Relaxed structures: amorphous B39La30Si26P5 oxide

A learned potential made each cell by melting and quenching, and DFT then relaxed it at 0 K.

A cell of the glass, with its volume free (B15La11O64P2Si10), relaxed in r2SCAN+rVV10:
102
Lattice="11.0596 0 0 0 11.0596 0 0 0 11.0596" pbc="T T T"
O 9.482 3.162 0.048
P 3.663 7.57 0.077
O 1.015 0.244 0.292
O 2.542 2.234 0.309
B 7.124 6.109 0.426
B 2.326 0.722 0.461
O 10.449 8.333 0.47
O 7.267 9.955 0.812
O 9.486 0.01 0.906
Si 7.879 0.365 0.93
O 7.682 7.211 0.948
O 6.547 5.054 1.051
Si 10.969 0.351 1.458
Si 10.244 3.334 1.476
O 0.392 4.354 1.482
O 4.169 7.584 1.486
O 2.894 0.307 1.717
O 10.903 1.89 2.034
La 9.089 8.64 2.194
La 2.38 3.672 2.339
O 7.554 0.974 2.406
O 4.196 4.916 2.391
La 2.436 9.051 2.441
O 4.524 1.888 2.545
Si 5.784 4.932 2.472
B 3.94 0.613 2.582
O 9.116 3.639 2.632
O 0.222 10.382 2.667
O 0.496 7.394 2.948
O 6.233 3.497 3.144
O 6.452 6.144 3.362
O 4.216 10.678 3.431
B 5.399 2.462 3.505
B 8.242 0.823 3.58
B 8.762 3.273 3.877
O 8.774 10.751 4.081
P 10.978 6.896 4.241
O 8.429 2.01 4.311
O 10.841 5.338 4.289
O 2.117 1.711 4.365
O 2.995 7.622 4.436
O 9.59 7.484 4.484
B 6.158 6.381 4.665
O 5.363 2.095 4.798
O 2.363 4.05 4.862
O 1.765 9.579 4.875
La 0.049 0.22 5.025
O 8.832 4.16 4.963
B 1.936 8.254 4.971
B 1.815 2.843 5.091
O 6.587 7.567 5.231
B 9.978 4.868 5.351
O 5.506 5.457 5.422
O 0.871 7.353 5.439
La 3.997 0.387 5.655
O 5.957 10.087 5.752
O 0.737 2.639 6
La 3.322 5.976 6.184
Si 5.884 8.584 6.347
La 6.521 3.56 6.539
O 10.165 5.285 6.574
O 9.744 1.202 6.661
O 4.418 8.17 6.849
O 9.959 9.415 6.821
La 7.917 10.93 6.92
La 8.93 7.166 6.996
B 1.07 2.402 7.333
O 1.222 10.614 7.313
O 5.99 1.446 7.366
O 2.462 2.404 7.519
O 4.393 4.214 7.509
O 7.061 8.556 7.506
O 7.392 5.352 7.867
Si 10.917 10.054 7.993
O 4.254 11.043 7.963
B 10 1.466 8.081
B 5.533 0.417 8.204
O 2.435 6.935 8.223
O 0.204 2.145 8.303
Si 3.323 3.459 8.424
O 8.847 2.177 8.63
La 2.904 9.35 8.695
O 9.996 0.102 8.757
O 6.44 10.77 8.923
O 2.175 4.457 9.026
O 0.404 8.939 9.081
B 7.238 5.082 9.182
O 9.223 7.707 9.251
Si 1.962 6.014 9.452
O 4.108 2.6 9.555
O 7.252 3.799 9.685
O 0.467 6.437 9.908
Si 10.644 7.828 10.033
La 6.996 8.65 9.966
Si 8.32 2.643 10.083
O 7.035 6.118 10.071
O 4.679 7.979 10.063
O 3.231 0.425 10.369
B 3.381 1.797 10.355
O 3.031 6.177 10.74
O 7.519 1.47 10.881
O 2.5 8.592 11.028

A cell of the glass, with its volume free (B15La11O64P2Si10), relaxed in r2SCAN+rVV10:
102
Lattice="10.9635 0 0 0 10.9635 0 0 0 10.9635" pbc="T T T"
O 4.54 2.979 0.211
La 3.186 5.018 0.273
Si 10.061 9.408 0.329
O 10.775 1.429 0.45
O 9.569 7.882 0.416
O 0.98 5.856 0.503
B 5.699 3.043 0.92
La 9.643 5.528 0.927
O 6.434 4.202 0.954
O 3.213 9.794 0.969
O 2.29 7.64 1.149
O 6.835 10.415 1.213
B 1.167 6.854 1.432
La 3.359 1.32 1.474
O 6.135 1.91 1.584
B 3.09 8.6 1.664
O 10.212 10.123 1.821
Si 10.619 0.736 1.885
O 2.48 3.491 2.048
O 4.343 5.942 2.188
Si 6.29 0.396 2.373
O 0.368 7.006 2.493
B 4.773 7.148 2.481
O 1.103 0.835 2.617
O 0.207 3.943 2.618
O 6.168 7.32 2.592
O 4.006 8.316 2.659
O 9.539 1.503 2.848
O 4.843 0.141 3.01
B 1.546 3.732 2.976
O 8.978 4.552 3.118
O 8.381 7.486 3.211
B 7.169 8.013 3.295
O 7.333 0.719 3.583
B 10.19 4.196 3.589
B 1.661 0.09 3.677
La 6.815 5.115 3.681
O 1.687 9.731 3.72
P 8.76 0.94 4.139
La 10.499 8.428 4.15
O 6.735 9.005 4.173
O 1.849 3.771 4.325
O 2.463 0.926 4.426
O 9.397 10.586 4.514
O 6.046 3.406 4.946
O 10.538 4.181 4.919
La 4.051 9.778 5.02
O 4.467 5.117 5.079
O 8.714 1.983 5.2
B 0.887 3.989 5.288
B 7.324 9.228 5.421
O 4.316 7.432 5.624
B 2.828 1.252 5.736
B 5.082 4.004 5.719
B 3.885 6.165 5.762
O 7.572 5.645 5.993
O 0.132 7.247 5.955
O 8.156 8.282 5.95
O 4.102 1.241 6.078
O 6.869 10.333 6.068
O 2.129 9.991 6.474
O 1.274 3.994 6.581
O 1.85 1.381 6.736
O 3.002 5.949 6.829
Si 7.9 6.935 6.921
La 7.522 3.181 7.036
O 4.977 3.778 7.036
B 1.631 0.051 7.167
O 4.808 9.724 7.405
Si 10.843 7.116 7.524
Si 6.189 10.554 7.561
Si 1.931 4.975 7.666
O 9.255 6.9 7.836
O 6.146 1.187 7.919
O 6.7 7.266 7.963
O 9.481 4.124 8.183
O 0.812 5.98 8.243
La 4.457 7.494 8.227
La 3.942 2.178 8.446
O 0.316 8.432 8.368
O 1.035 10.938 8.416
O 8.926 1.832 8.773
O 7.059 9.989 8.782
O 2.725 4.281 8.87
Si 1.146 9.514 9.176
P 9.668 3.097 9.263
O 0.229 2.71 9.428
O 6.641 3.577 9.36
O 2.751 9.174 9.377
O 5.129 5.732 10.016
O 4.42 0.316 10.202
La 7.342 0.922 10.199
Si 6.496 4.882 10.307
La 7.389 8.266 10.298
O 4.992 8.581 10.35
Si 3.922 9.771 10.41
O 2.048 1.743 10.544
B 0.734 1.927 10.465
O 7.714 5.926 10.536
O 8.955 10.192 10.456
O 9.209 3.507 10.66
O 0.587 9.612 10.68

A cell of the glass, with its volume free (B14La12O62P2Si9), relaxed in r2SCAN+rVV10:
99
Lattice="11.0853 0 0 0 11.0853 0 0 0 11.0853" pbc="T T T"
La 6.445 5.969 0.041
O 8.824 5.839 0.116
O 8.61 10.982 0.08
O 0.788 10.866 0.152
O 1.845 8.673 0.273
B 10.131 6.019 0.38
B 7.904 9.912 0.595
O 3.398 1.812 0.774
P 2.126 2.668 0.755
O 8.559 8.738 0.803
O 2.517 4.149 0.989
O 10.68 7.165 0.992
Si 5.412 8.938 0.974
O 6.604 10.089 0.957
O 8.943 2.718 1.456
P 7.488 3.215 1.461
O 4.181 9.755 1.597
La 10.496 0.836 1.84
O 3.252 6.805 1.831
Si 9.815 8.316 1.779
O 5.77 7.593 1.929
O 1.277 2.263 2.001
O 7.284 4.575 2.171
O 6.575 2.261 2.272
O 10.726 9.547 2.255
La 4.633 0.812 2.506
La 2.076 8.847 2.634
Si 4.511 6.968 2.853
O 9.197 7.541 3.067
La 2.322 4.495 3.385
O 4.825 5.52 3.48
O 7.588 9.281 3.633
B 8.185 8.112 3.791
O 1.478 6.644 3.886
O 2.862 10.793 3.913
O 4.196 8.077 3.97
O 4.065 2.767 4.137
La 6.294 4.006 4.256
O 9.794 1.081 4.404
O 0.825 3.584 4.572
O 5.896 0.407 4.651
O 7.684 7.274 4.823
O 8.624 4.68 4.866
O 0.992 8.614 4.953
B 1.277 7.234 5.053
La 5.897 9.087 5.28
B 3.583 2.537 5.401
B 9.706 0.316 5.495
O 9.98 10.038 5.541
Si 2.888 10.914 5.529
B 6.525 0.889 5.726
Si 8.266 6.011 5.677
La 10.298 3.168 5.827
O 3.402 1.307 5.936
O 6.371 2.249 6.126
Si 0.347 9.607 6.059
O 3.275 3.61 6.225
O 1.328 10.911 6.161
O 1.373 6.684 6.304
O 3.766 9.823 6.319
O 6.859 5.553 6.406
O 7.292 0.107 6.576
O 9.435 6.61 6.648
O 9.542 0.913 6.79
O 5.902 7.896 7.351
B 6.556 2.371 7.549
O 0.978 2.891 7.545
O 0.393 8.863 7.488
B 8.27 0.702 7.554
Si 2.506 3.356 7.675
O 4.693 5.596 7.713
B 10.007 5.873 7.685
Si 6.152 6.331 7.693
Si 1.08 7.389 7.763
O 9.656 4.588 7.853
O 7.794 2.071 8.011
O 5.457 2.657 8.281
B 4.512 1.631 8.545
O 3.184 2.089 8.511
O 11.002 6.467 8.452
O 2.703 4.681 8.598
O 4.841 0.368 8.73
O 2.358 7.477 8.698
La 4.211 9.226 8.689
O 8.403 10.966 8.743
B 3.944 5.31 8.809
La 0.932 0.883 8.965
O 7.048 6.012 8.974
O 2.243 10.182 9.544
B 8.918 0.396 9.89
O 9.836 1.405 9.917
La 9.355 3.729 10.009
O 4.269 5.637 10.077
O 1.272 2.541 10.584
O 5.338 8.298 10.597
La 2.043 6.281 10.845
B 1.619 9.873 10.752
O 7.092 3.443 11.074
O 11.038 5.081 11.059

A cell of the glass, with its volume free (B15La11O64P2Si10), relaxed in r2SCAN+rVV10:
102
Lattice="10.9289 0 0 0 10.9289 0 0 0 10.9289" pbc="T T T"
O 0.598 3.801 0.102
B 0.019 9.174 0.117
P 10.792 2.48 0.249
B 8.362 9.109 0.218
La 7.079 5.516 0.525
O 9.308 2.628 0.656
O 3.04 6.002 0.804
Si 9.744 6.993 0.826
O 0.133 7.973 0.782
O 8.419 7.998 1.076
O 0.579 1.695 1.456
O 5.126 4.958 1.61
B 3.817 5.271 1.66
O 3.514 1.04 2.034
B 8.629 2.506 1.988
O 9.943 5.917 1.965
O 3.735 9.642 2.064
O 7.79 1.394 2.196
La 5.504 2.354 2.245
O 7.77 3.788 2.165
O 3.065 4.847 2.74
B 3.487 10.824 2.715
B 3.351 8.487 2.788
Si 0.107 1.759 3.044
O 2.044 8.321 3.019
O 9.669 2.645 3.074
La 0.934 6.267 3.115
O 4.346 7.689 3.303
B 7.537 4.026 3.52
O 10.647 0.325 3.611
O 1.305 2.428 3.913
O 10.096 8.349 3.878
B 3.661 4.446 4.024
O 7.713 5.303 3.996
O 4.151 3.127 4.149
O 3.187 10.756 4.105
O 5.669 0.736 4.242
O 7.094 3.033 4.299
La 8.194 0.731 4.473
O 4.768 5.338 4.46
O 9.741 6.175 4.708
Si 4.638 6.918 4.729
B 9.578 7.565 4.808
La 0.85 9.633 4.849
O 2.413 4.697 4.892
B 8.652 5.412 4.972
Si 4.482 0.103 5.1
Si 1.495 3.409 5.184
O 6.038 7.577 5.29
O 1.12 7.27 5.373
O 0.013 3.961 5.503
B 6.103 8.907 5.603
O 4.912 9.601 5.736
O 3.44 7.14 5.778
O 7.256 9.626 5.769
O 8.919 7.897 5.973
La 5.521 3.282 6.141
B 2.151 6.787 6.082
O 9.564 10.243 6.139
O 8.566 4.747 6.198
O 3.939 0.993 6.368
B 8.569 9.253 6.475
O 2.051 2.731 6.554
O 7.224 1.498 6.692
Si 9.913 3.881 6.747
O 1.385 0.107 6.751
O 9.446 2.322 6.797
Si 2.47 1.222 7.121
O 5.295 5.229 7.232
O 1.87 6.166 7.325
B 8.364 1.65 7.421
O 8.335 9.141 7.905
O 10.438 4.551 8.084
La 8.862 6.698 8.185
O 5.042 7.788 8.194
O 2.447 8.53 8.187
O 10.88 7.924 8.371
O 5.316 2.482 8.518
Si 5.274 6.165 8.512
Si 1.415 7.297 8.461
La 10.466 10.548 8.472
O 8.558 1.059 8.616
O 2.525 1.544 8.677
La 6.54 10.71 8.798
Si 3.872 8.614 8.979
La 1.938 4.037 9.118
O 4.241 10.152 9.142
O 6.73 6.147 9.254
O 4.04 5.702 9.52
O 1.779 6.464 9.815
O 0.101 1.636 9.953
P 5.183 2.593 10.027
O 9.276 6.272 10.389
B 3.18 6.562 10.432
O 3.659 7.915 10.432
O 3.763 3.004 10.516
O 1.025 9.885 10.525
O 7.255 9.605 10.639
La 2.879 0.425 10.716
O 5.374 1.177 10.663
O 6.267 3.466 10.654
O 9.637 9.632 10.739

A cell of the glass, with its volume free (B15La12O63PSi10), relaxed in r2SCAN+rVV10:
101
Lattice="11.0773 0 0 0 11.0773 0 0 0 11.0773" pbc="T T T"
B 0.971 2.065 0.233
La 7.206 3.107 0.174
La 5.177 7.431 0.308
B 6.982 0.243 0.536
O 4.785 3.641 0.481
La 11.074 4.803 0.53
O 0.828 0.824 0.762
O 2.477 9.382 0.769
B 3.645 10.133 0.81
O 1.675 3.011 0.906
O 9.969 6.798 0.895
O 11.024 8.961 1.082
B 9.959 8.03 1.319
La 9.806 0.135 1.355
O 3.47 6.546 1.353
O 9.327 2.772 1.642
O 7.484 0.539 1.785
Si 1.345 9.221 1.9
O 3.866 10.958 1.888
O 8.936 8.715 1.982
O 6.269 8.726 2.079
O 1.224 5.394 2.314
Si 2.424 6.397 2.537
La 2.307 1.629 2.844
O 1.747 7.922 2.829
Si 7.594 8.209 2.837
O 7.108 3.207 2.924
O 1.161 10.393 2.991
Si 8.704 2.919 3.11
O 4.931 2.188 3.235
B 5.697 3.271 3.231
O 7.691 6.674 3.242
La 5.743 10.994 3.314
O 5.307 4.562 3.455
O 3.27 6.214 3.946
O 9.502 4.021 4.023
O 9.09 1.724 4.201
O 0.682 2.548 4.155
O 7.715 9.185 4.186
Si 4.431 5.312 4.611
O 4.665 9.448 4.775
La 2.37 9.094 4.94
Si 10.396 2.678 4.956
O 2.944 0.663 5.093
La 7.917 5.49 5.143
O 3.672 4.098 5.44
O 5.542 6.052 5.519
O 6.186 0.222 5.809
Si 8.028 8.856 5.77
O 10.548 1.262 6.069
O 0.83 7.408 6.093
O 8.754 7.453 6.104
B 2.836 1.33 6.227
Si 5.387 9.928 6.153
O 0.743 10.173 6.201
O 7.121 3.338 6.291
O 10.217 3.669 6.328
O 3.145 7.301 6.427
O 8.899 10.03 6.409
O 6.53 8.755 6.48
B 4.08 3.486 6.578
B 1.908 6.753 6.587
O 3.797 2.168 6.827
P 0.416 0.395 6.923
La 8.114 1.11 6.936
O 1.733 1.218 7.126
O 1.807 5.535 7.276
O 4.377 9.891 7.396
O 4.858 4.183 7.503
B 10.418 3.54 7.682
Si 6.447 3.753 7.7
La 5.048 7.047 7.659
La 10.61 8.577 7.694
O 7.169 5.191 8.136
O 10.846 0.028 8.228
O 9.792 2.515 8.363
O 0.037 4.436 8.431
B 1.134 5.244 8.418
O 7.082 10.939 8.681
O 6.593 2.604 8.802
O 1.378 8.049 8.966
La 4.769 0.423 9.132
O 8.734 6.907 9.217
O 8.655 9.208 9.204
O 6.588 8.01 9.341
B 7.923 8.026 9.261
B 2.205 7.093 9.402
O 3.565 7.086 9.489
Si 7.91 5.537 9.621
O 1.503 5.791 9.631
B 7.766 10.242 9.575
B 10.083 2.068 9.69
O 3.439 2.201 9.994
O 0.218 2.507 10.206
O 8.908 4.407 10.161
O 9.189 1.347 10.372
O 6.714 5.607 10.699
B 4.013 2.977 10.819
O 4.508 9.903 10.858
O 7.668 10.306 10.953
O 6.066 1.036 11.052

A cell of the glass, with its volume free (B15La11O64P2Si10), relaxed in r2SCAN+rVV10:
102
Lattice="11.0684 0 0 0 11.0684 0 0 0 11.0684" pbc="T T T"
O 1.574 4.081 0.021
O 9.813 10.959 0.254
O 1.231 0.649 0.446
O 10.414 5.251 0.462
O 1.551 7.453 0.489
O 4.969 10.636 0.466
La 3.372 5.713 0.644
B 5.98 0.294 0.703
O 6.846 8.246 0.745
Si 9.038 6.035 0.832
O 7.012 0.984 0.862
Si 0.593 4.469 1.233
Si 11.036 0.038 1.285
O 9.478 7.513 1.379
La 6.747 3.355 1.531
La 2.933 10.648 1.706
O 10.9 3.258 1.948
O 8.002 5.431 1.9
O 0.589 9.787 1.95
O 4.702 6.961 2.037
O 1.465 5.36 2.271
B 10.116 2.282 2.385
O 10.559 1.01 2.518
O 4.804 1.582 2.459
O 4.438 4.086 2.647
O 2.489 2.512 2.716
O 8.832 2.561 2.843
La 0.549 7.643 2.792
P 4.022 2.697 3.107
La 7.557 7.655 3.082
O 2.838 8.616 3.106
Si 4.2 7.791 3.288
O 5.408 8.888 3.594
B 1.791 1.788 3.73
O 2.039 0.494 3.866
O 9.615 8.188 4.178
O 8.137 0.4 4.286
Si 8.362 2.027 4.325
O 1.03 2.606 4.535
O 3.986 2.641 4.647
O 6.99 2.786 4.601
O 4.103 6.763 4.596
O 6.508 6.459 4.675
O 0.387 5.697 4.754
B 5.557 9.562 4.821
B 5.305 6.048 5.04
O 0.652 8.935 4.995
La 2.589 4.816 5.127
O 6.932 9.647 5.136
B 10.437 8.566 5.196
B 7.52 10.864 5.341
O 9.559 2.355 5.354
O 4.556 10.05 5.503
Si 0.028 2.42 5.836
O 4.981 4.949 5.779
B 10.926 5.306 5.894
La 2.309 10.384 5.929
La 5.648 2.872 6.415
O 0.16 3.982 6.439
O 7.409 0.507 6.515
O 9.975 8.48 6.532
O 0.509 1.215 6.75
O 10.217 6.056 6.79
O 3.651 1.185 7.146
O 2.089 6.089 7.096
B 9.89 7.328 7.188
O 2.951 3.557 7.324
O 4.284 6.85 7.819
Si 7.663 0.529 8.147
P 3.201 2.254 8.102
B 3.016 6.267 8.063
O 6.942 6.542 8.172
O 2.012 10.061 8.272
O 7.735 2.163 8.384
O 8.771 4.59 8.519
O 9.353 7.309 8.471
O 8.924 10.777 8.66
O 6.231 0.06 8.755
O 5.421 4.624 8.761
Si 5.458 6.272 8.762
La 0.913 4.366 8.895
Si 8.327 6.089 8.875
O 4.278 9.819 8.869
O 2.03 2.048 9.03
O 4.5 2.51 9
B 5.587 9.977 9.125
La 0.213 0.398 9.215
B 2.95 9.707 9.181
O 10.242 2.622 9.291
Si 8.71 3.13 9.342
O 2.803 5.794 9.337
B 4.945 3.68 9.665
O 6.389 8.973 9.66
O 0.221 8.915 10.117
O 5.404 6.894 10.304
O 2.604 9.233 10.448
O 8.278 6.333 10.467
La 8.951 9.038 10.498
B 6.149 8.033 10.707
B 1.367 8.485 10.703
O 8.039 3.4 10.754
O 4.946 3.842 10.975
